Relaxed surfaces of CsVN2 (C2/c)

Miller indices refer to the conventional cell with roughly a = 6.7 Å, b = 10.8 Å, c = 5.1 Å, beta = 112.0°. A slab's termination, or an adsorbate's site, needn't be the most stable one. Unless it was free, the lattice is the bulk crystal's, which may come from another functional.

A (010) slab (6 Cs, 12 N and 6 V atoms), relaxed in r2SCAN:
24
Lattice="5.1141 0 0 2.3769 6.4262 0 0 0 30.9145" pbc="T T F"
Cs 1.279 0 8.317
N 3.77 2.255 9.033
N 6.278 4.171 9.033
V 2.467 3.213 9.854
V 5.024 3.213 9.901
N 1.218 2.281 10.759
N 3.716 4.145 10.759
Cs 3.836 0 11.643
Cs 2.467 3.213 13.719
N 5.062 0.921 14.572
N 4.986 5.505 14.572
V 1.279 0 15.411
V 3.836 0 15.504
N 2.505 0.921 16.342
N 2.429 5.505 16.342
Cs 5.024 3.213 17.195
Cs 1.279 0 19.271
N 3.775 2.281 20.156
N 6.273 4.145 20.156
V 2.467 3.213 21.013
V 5.024 3.213 21.061
N 1.213 2.255 21.882
N 3.721 4.171 21.882
Cs 3.836 0 22.598

A (110) slab (6 Cs, 12 N and 6 V atoms), relaxed in r2SCAN:
24
Lattice="5.1141 0 0 1.1884 6.4076 0 0 0 31.3311" pbc="T T F"
Cs 4.743 3.113 8.364
N 6.204 5.989 8.885
N 2.475 1.223 9.735
V 3.801 0.02 10.114
V 2.433 6.364 10.057
N 3.745 5.18 10.495
N 5.129 0.365 11.308
Cs 1.322 3.296 12.038
Cs 3.854 6.288 13.737
N 3.871 2.888 14.423
N 1.316 4.414 15.318
V 5.204 3.144 15.64
V 2.647 3.226 15.691
N 1.421 1.956 16.013
N 3.981 3.482 16.908
Cs 3.997 0.083 17.594
Cs 1.415 3.074 19.293
N 2.722 6.005 20.023
N 4.106 1.191 20.836
V 4.05 6.35 21.217
V 0.304 0.007 21.274
N 5.377 5.147 21.596
N 1.647 0.381 22.446
Cs 3.108 3.257 22.967

A (130) slab (8 Cs, 16 N and 8 V atoms), relaxed in r2SCAN with the first 14 atoms held:
32
Lattice="5.1141 0 0 -1.5488 11.1198 0 0 0 28.4468" pbc="T T F"
N 3.796 4.311 12.309
Cs 1.098 9.194 12.514
V 2.467 5.527 12.582
Cs 1.279 1.905 12.729
V -0.09 5.572 12.661
N 3.695 6.788 12.934
N 1.239 5.196 13.849
N 3.875 0.331 14.598
N -0.129 9.86 15.513
Cs 3.836 3.623 15.717
V -1.459 11.076 15.786
V 2.647 0.001 15.864
Cs 2.467 7.454 15.933
N 1.318 1.217 16.138
N -0.004 0.482 8.387
N 1.063 9.86 9.234
Cs -0.334 3.432 9.379
V -0.222 11.112 9.5
Cs 3.64 7.7 9.634
V 2.33 11.11 9.565
N 2.576 1.208 9.965
N -1.462 10.662 10.744
N 1.14 5.886 11.379
N 2.425 10.761 17.068
N -0.086 5.986 17.703
N 2.539 4.319 18.482
Cs -0.074 8.947 18.813
V 1.235 5.537 18.882
V 3.788 5.536 18.947
Cs 0.334 2.096 19.068
N 2.502 6.787 19.213
N 0.004 5.046 20.06

A (100) slab (8 Cs, 16 N and 8 V atoms), relaxed in r2SCAN with the first 16 atoms held:
32
Lattice="5.1141 0 0 0 11.0875 0 0 0 27.8549" pbc="T T F"
N 3.875 4.655 11.403
N 1.318 6.432 11.403
Cs 2.647 1.724 12.321
V 0.09 5.499 12.321
V 2.647 5.589 12.321
Cs 0.09 9.364 12.321
N 1.419 4.655 13.239
N 3.976 6.432 13.239
N 0.129 0.888 14.616
N 2.686 10.199 14.616
V 1.459 0.045 15.534
Cs 4.016 3.82 15.534
Cs 1.459 7.267 15.534
V 4.016 11.042 15.534
N 2.788 0.888 16.452
N 0.231 10.199 16.452
N 2.586 0.989 8.477
N 0.029 10.099 8.477
Cs 0.941 3.558 9.175
Cs 3.498 7.529 9.175
V 3.947 0.057 9.27
V 1.39 11.031 9.27
N 0.147 0.89 10.201
N 2.704 10.198 10.201
N 1.402 4.654 17.654
N 3.959 6.434 17.654
V 2.715 5.487 18.585
V 0.158 5.6 18.585
Cs 0.608 1.985 18.68
Cs 3.165 9.102 18.68
N 4.077 4.555 19.377
N 1.52 6.532 19.377
